Relaxed structures from a DFT study of these cases:
- tricarbonyl(trimethylenemethane)ruthenium adsorbed on a full inhibitor layer of pivalic acid (bound by tBuCOOH + OH* → C5H9O2* + H2O; 0.7 per nm²) on methylated amorphous SiO2 (a model of SiOCH), with 2.8 Si-CH3 and 1.4 OH per nm²
- the reaction O-H* + Ru(tmm)(CO)3 → O-Ru(CO)3(tmm·H)* (Ru(tmm)(CO)3 = tricarbonyl(trimethylenemethane)ruthenium) at a full inhibitor layer of pivalic acid (bound by tBuCOOH + OH* → C5H9O2* + H2O; 0.7 per nm²) on methylated amorphous SiO2 (a model of SiOCH), with 2.8 Si-CH3 and 1.4 OH per nm²
- the reaction [C5H9O2]* + Ru(tmm)(CO)3 → [C5H9O2]Ru(tmm)(CO)2* + CO (Ru(tmm)(CO)3 = tricarbonyl(trimethylenemethane)ruthenium) at a full inhibitor layer of pivalic acid (bound by tBuCOOH + OH* → C5H9O2* + H2O; 0.7 per nm²) on methylated amorphous SiO2 (a model of SiOCH), with 2.8 Si-CH3 and 1.4 OH per nm²
- the reaction Ru(tmm)(CO)3 → Ru(tmm)(CO)2* + CO (Ru(tmm)(CO)3 = tricarbonyl(trimethylenemethane)ruthenium) at a full inhibitor layer of pivalic acid (bound by tBuCOOH + OH* → C5H9O2* + H2O; 0.7 per nm²) on methylated amorphous SiO2 (a model of SiOCH), with 2.8 Si-CH3 and 1.4 OH per nm²

They can include metastable forms and reference structures, such as a clean host or a free molecule. Learned potentials proposed many of the starting structures, and made any amorphous part.

A slab (C15H34O59RuSi29), relaxed in r2SCAN+rVV10 with the first 34 atoms held:
138
Lattice="12.0481 0 0 -0.1842 12.0409 0 0 0 32.5" pbc="T T F"
H 6.495 8.504 6
H 1.397 2.37 6.221
H 5.891 4.253 6.189
H 11.44 11.547 6.236
O 0.269 11.591 6.618
O 0.771 2.226 6.933
O 8.161 3.645 7.092
H 10.633 4.226 7.212
Si 6.606 3.958 7.436
Si 6.571 8.685 7.449
Si 0.771 0.764 7.654
O 7.192 10.182 7.744
H 2.94 4.14 7.884
Si 9.444 3.98 8.027
O 5.941 2.668 8.148
O 7.549 7.546 8.092
O 5.076 8.57 8.086
O 2.237 0.405 8.21
O 6.488 5.182 8.481
O 9.145 0.083 8.704
O 11.695 0.874 8.784
O 9.067 5.368 8.81
O 3.884 10.753 8.875
O 9.703 2.679 8.951
Si 7.654 6.183 8.968
Si 7.948 10.878 9.001
Si 3.326 0.06 9.347
Si 10.2 1.178 9.301
Si 4.285 9.267 9.312
O 8.806 9.659 9.647
O 2.968 8.441 9.835
O 6.863 11.426 10.101
O 5.329 9.28 10.562
O 2.308 11.819 10.685
Si 2.994 4.284 9.334
O 2.907 5.87 9.539
O 4.472 1.171 9.661
Si 5.364 2.523 9.672
O 4.378 3.759 9.986
O 1.793 3.509 10.106
O 7.276 6.458 10.512
Si 2.835 7.042 10.618
O 6.536 2.65 10.814
O 10.337 1.083 10.902
Si 9.2 9.454 11.213
O 1.429 6.879 11.423
O 10.7 9.925 11.493
Si 1.305 3.279 11.634
O 11.731 3.268 11.56
O 4.144 7.039 11.586
O 8.984 7.941 11.712
Si 7.105 11.467 11.714
Si 10.484 2.318 11.934
O 9.064 3.152 11.874
Si 7.625 7.093 11.95
Si 4.959 8.42 11.927
O 7.944 0.854 12.032
Si 7.592 2.418 12.029
Si 1.997 0.272 12.136
O 8.206 10.365 12.092
O 1.945 1.906 12.221
O 0.318 11.759 12.261
O 6.4 8.008 12.52
O 1.759 4.56 12.557
Si 1.231 6.079 12.827
Si 11.488 10.524 12.765
O 5.885 11.273 12.753
O 3.967 9.241 12.894
O 7.859 5.962 13.058
O 2.762 11.6 13.223
O 0.362 9.282 13.255
O 10.801 1.766 13.412
O 7.12 2.754 13.543
O 11.816 6.01 13.501
H 9.251 3.995 13.638
H 3.905 4.262 13.629
O 2.02 7.098 13.88
O 10.468 11.16 13.883
Si 3.362 10.303 13.97
Si 10.333 0.619 14.445
Si 1.183 8.467 14.392
Si 5.977 11.26 14.423
O 9.254 4.374 14.528
Si 8.547 5.849 14.53
C 4.33 4.498 14.597
H 5.403 4.623 14.612
O 9.723 6.98 14.68
H 7.039 9.117 14.745
H 8.278 10.366 14.684
O 8.79 0.92 14.757
H 1.744 3.697 14.795
O 6.246 0.744 14.946
Si 7.433 1.838 14.892
O 2.287 9.511 14.914
Si 11.251 6.532 14.978
O 4.531 10.761 14.952
O 1.082 0.491 15.095
C 7.283 10.134 15.051
O 0.069 7.876 15.399
C 2.232 3.99 15.716
C 3.652 4.057 15.766
H 6.438 5.731 15.835
Ru 3.151 6.071 15.755
O 11.074 0.775 15.918
H 11.392 4.276 15.948
C 7.439 6.131 15.959
C 4.4 7.457 15.983
C 0.359 0.567 16.058
H 7.35 7.204 16.126
H 7.284 10.164 16.143
C 11.324 5.289 16.342
O 5.146 8.265 16.321
C 7.461 2.749 16.478
H 8.384 3.307 16.61
H 6.612 3.424 16.567
H 1.706 3.748 16.631
H 10.401 5.349 16.924
H 7.878 5.694 16.859
C 4.122 4.643 17.004
H 0.106 5.469 17.017
H 2.59 11.705 16.965
H 5.179 4.824 17.148
H 2.694 1.406 17.211
C 2.156 6.815 17.159
H 7.378 2.005 17.274
H 0.551 10.252 17.293
C 0.794 0.387 17.496
C 2.318 0.447 17.571
H 3.58 4.404 17.913
C 0.116 11.032 17.922
H 11.077 10.962 17.867
H 0.462 2.461 18.086
O 1.669 7.199 18.13
H 11.118 1.405 18.358
C 0.157 1.457 18.389
H 2.635 0.313 18.607
H 0.425 10.844 18.952
H 0.483 1.303 19.42

A slab (C16H34O60RuSi29), relaxed in r2SCAN+rVV10 with the first 34 atoms held:
140
Lattice="12.0481 0 0 -0.1842 12.0409 0 0 0 32.5" pbc="T T F"
H 6.495 8.504 6
H 1.397 2.37 6.221
H 5.891 4.253 6.189
H 11.44 11.547 6.236
O 0.269 11.591 6.618
O 0.771 2.226 6.933
O 8.161 3.645 7.092
H 10.633 4.226 7.212
Si 6.606 3.958 7.436
Si 6.571 8.685 7.449
Si 0.771 0.764 7.654
O 7.192 10.182 7.744
H 2.94 4.14 7.884
Si 9.444 3.98 8.027
O 5.941 2.668 8.148
O 7.549 7.546 8.092
O 5.076 8.57 8.086
O 2.237 0.405 8.21
O 6.488 5.182 8.481
O 9.145 0.083 8.704
O 11.695 0.874 8.784
O 9.067 5.368 8.81
O 3.884 10.753 8.875
O 9.703 2.679 8.951
Si 7.654 6.183 8.968
Si 7.948 10.878 9.001
Si 3.326 0.06 9.347
Si 10.2 1.178 9.301
Si 4.285 9.267 9.312
O 8.806 9.659 9.647
O 2.968 8.441 9.835
O 6.863 11.426 10.101
O 5.329 9.28 10.562
O 2.308 11.819 10.685
Si 2.997 4.293 9.34
O 2.946 5.883 9.525
O 4.475 1.166 9.666
Si 5.371 2.52 9.681
O 4.379 3.75 9.987
O 1.787 3.563 10.141
O 7.287 6.471 10.507
Si 2.817 7.041 10.616
O 10.331 1.073 10.896
O 6.527 2.632 10.851
Si 9.209 9.466 11.206
O 1.388 6.861 11.37
O 10.705 9.984 11.436
O 11.73 3.246 11.588
O 4.117 7.049 11.602
Si 1.302 3.325 11.673
O 9.007 7.957 11.718
Si 7.111 11.465 11.713
Si 10.474 2.301 11.936
O 9.062 3.145 11.881
Si 7.653 7.09 11.944
Si 4.959 8.414 11.923
Si 2.012 0.316 12.125
O 7.957 0.842 12.051
Si 7.599 2.406 12.064
O 8.21 10.361 12.095
O 1.985 1.945 12.22
O 0.312 11.856 12.288
O 6.402 7.979 12.513
O 1.722 4.611 12.597
Si 11.516 10.558 12.701
Si 1.164 6.133 12.819
O 5.893 11.269 12.758
O 3.984 9.275 12.879
O 7.939 5.937 13.013
O 0.458 9.353 13.106
O 2.733 11.638 13.256
O 10.743 1.688 13.391
O 11.724 6.13 13.48
O 7.16 2.697 13.602
H 9.411 3.998 13.796
O 1.96 7.156 13.826
O 10.505 11.102 13.877
Si 3.361 10.316 13.961
H 3.597 2.911 14.282
Si 1.179 8.52 14.301
Si 6 11.202 14.422
Si 10.372 0.554 14.458
Si 8.481 5.835 14.549
O 0.155 3.571 14.616
H 6.956 8.997 14.639
O 9.239 4.39 14.66
H 8.25 10.184 14.698
O 9.618 6.99 14.808
O 8.858 0.862 14.873
O 2.275 9.541 14.893
O 6.348 0.65 15.005
H 3.944 1.233 14.959
Si 7.491 1.789 14.955
Si 11.206 6.664 14.975
C 7.231 9.981 15.018
O 4.532 10.761 14.953
C 3.706 2.269 15.149
O -0.017 8.067 15.282
C 0.849 3.142 15.431
H 6.274 5.374 15.499
C 7.107 6.032 15.75
H 6.741 7.06 15.735
O 11.326 0.761 15.778
H 3.38 4.819 15.78
H 7.2 9.95 16.11
H 10.379 9.813 16.162
C 4.095 2.851 16.39
C 7.506 2.707 16.538
H 10.953 4.744 16.54
C 11.507 5.678 16.496
C 0.068 0.118 16.643
H 6.678 3.408 16.619
C 3.491 4.145 16.623
H 0.518 5.466 16.647
Ru 2.082 2.511 16.666
H 8.444 3.24 16.682
H 9.308 11.123 16.707
O 1.231 0.457 16.782
H 7.43 5.809 16.768
C 10.097 10.434 17.011
H 7.385 1.969 17.335
H 11.186 6.319 17.324
H 0.681 9.573 17.324
H 4.351 0.949 17.392
C 4.102 1.996 17.53
H 3.652 4.626 17.582
C 11.29 11.177 17.603
H 9.676 9.781 17.778
C 0.293 10.2 18.127
C 1.164 3.061 18.219
H 10.256 0.776 18.404
H 4.305 2.424 18.504
H 1.127 10.73 18.585
C 10.986 0.044 18.756
H 11.883 9.551 18.875
O 0.649 3.519 19.144
H 11.819 0.574 19.219
H 10.324 11.458 19.511
O 10.37 3.351 23.809
C 10.732 3.746 24.799

A slab (C15H34O59RuSi29), relaxed in r2SCAN+rVV10 with the first 34 atoms held:
138
Lattice="12.0481 0 0 -0.1842 12.0409 0 0 0 32.5" pbc="T T F"
H 6.495 8.504 6
H 1.397 2.37 6.221
H 5.891 4.253 6.189
H 11.44 11.547 6.236
O 0.269 11.591 6.618
O 0.771 2.226 6.933
O 8.161 3.645 7.092
H 10.633 4.226 7.212
Si 6.606 3.958 7.436
Si 6.571 8.685 7.449
Si 0.771 0.764 7.654
O 7.192 10.182 7.744
H 2.94 4.14 7.884
Si 9.444 3.98 8.027
O 5.941 2.668 8.148
O 7.549 7.546 8.092
O 5.076 8.57 8.086
O 2.237 0.405 8.21
O 6.488 5.182 8.481
O 9.145 0.083 8.704
O 11.695 0.874 8.784
O 9.067 5.368 8.81
O 3.884 10.753 8.875
O 9.703 2.679 8.951
Si 7.654 6.183 8.968
Si 7.948 10.878 9.001
Si 3.326 0.06 9.347
Si 10.2 1.178 9.301
Si 4.285 9.267 9.312
O 8.806 9.659 9.647
O 2.968 8.441 9.835
O 6.863 11.426 10.101
O 5.329 9.28 10.562
O 2.308 11.819 10.685
Si 2.997 4.293 9.34
O 2.947 5.883 9.525
O 4.475 1.166 9.666
Si 5.371 2.52 9.681
O 4.379 3.75 9.987
O 1.787 3.564 10.141
O 7.288 6.471 10.507
Si 2.817 7.041 10.616
O 10.331 1.074 10.896
O 6.526 2.632 10.851
Si 9.21 9.467 11.205
O 1.389 6.861 11.37
O 10.706 9.985 11.435
O 11.73 3.247 11.589
O 4.118 7.049 11.602
Si 1.302 3.325 11.674
O 9.008 7.957 11.718
Si 7.111 11.465 11.713
Si 10.473 2.302 11.936
O 9.061 3.145 11.88
Si 7.654 7.09 11.944
Si 4.96 8.414 11.923
Si 2.012 0.316 12.125
O 7.957 0.841 12.051
Si 7.599 2.406 12.063
O 8.21 10.361 12.095
O 1.985 1.945 12.22
O 0.314 11.855 12.291
O 6.403 7.978 12.513
O 1.723 4.611 12.598
Si 11.515 10.558 12.701
Si 1.165 6.132 12.82
O 5.894 11.269 12.758
O 3.985 9.275 12.88
O 7.941 5.938 13.013
O 0.455 9.352 13.108
O 2.736 11.639 13.256
O 10.743 1.69 13.391
O 11.726 6.129 13.482
O 7.161 2.697 13.602
H 9.408 3.998 13.797
O 1.96 7.156 13.826
O 10.502 11.103 13.875
Si 3.362 10.316 13.961
H 3.587 2.932 14.278
Si 1.179 8.52 14.302
Si 6.001 11.202 14.422
Si 10.372 0.554 14.458
Si 8.482 5.835 14.55
O 0.157 3.569 14.619
H 6.957 8.998 14.64
O 9.237 4.389 14.661
H 8.251 10.184 14.697
O 9.62 6.989 14.811
O 8.859 0.863 14.876
H 3.948 1.25 14.937
O 2.275 9.542 14.892
O 6.348 0.651 15.005
Si 7.492 1.789 14.956
Si 11.208 6.663 14.978
C 7.233 9.982 15.019
O 4.533 10.76 14.953
C 3.705 2.283 15.138
O -0.015 8.066 15.285
C 0.852 3.142 15.435
H 6.273 5.375 15.497
C 7.106 6.034 15.748
H 6.739 7.062 15.731
O 11.331 0.76 15.774
H 3.373 4.827 15.791
H 7.203 9.951 16.11
H 10.377 9.816 16.166
C 4.099 2.857 16.382
C 7.504 2.708 16.538
H 10.955 4.742 16.54
C 11.509 5.675 16.498
C 0.073 0.117 16.64
H 6.68 3.414 16.616
C 3.491 4.146 16.629
H 0.521 5.462 16.646
Ru 2.089 2.508 16.666
H 8.444 3.236 16.687
H 9.311 11.131 16.709
O 1.236 0.455 16.778
H 7.426 5.812 16.768
C 10.097 10.44 17.014
H 7.375 1.971 17.335
H 11.19 6.315 17.327
H 0.67 9.562 17.324
H 4.364 0.947 17.368
C 4.113 1.992 17.515
H 3.656 4.62 17.59
C 11.294 11.179 17.602
H 9.675 9.789 17.782
C 0.295 10.199 18.125
C 1.178 3.047 18.228
H 10.265 0.781 18.407
H 4.322 2.411 18.492
H 1.137 10.726 18.571
C 10.996 0.049 18.757
H 11.887 9.56 18.883
H 11.832 0.58 19.215
O 0.666 3.497 19.159
H 10.337 11.465 19.515
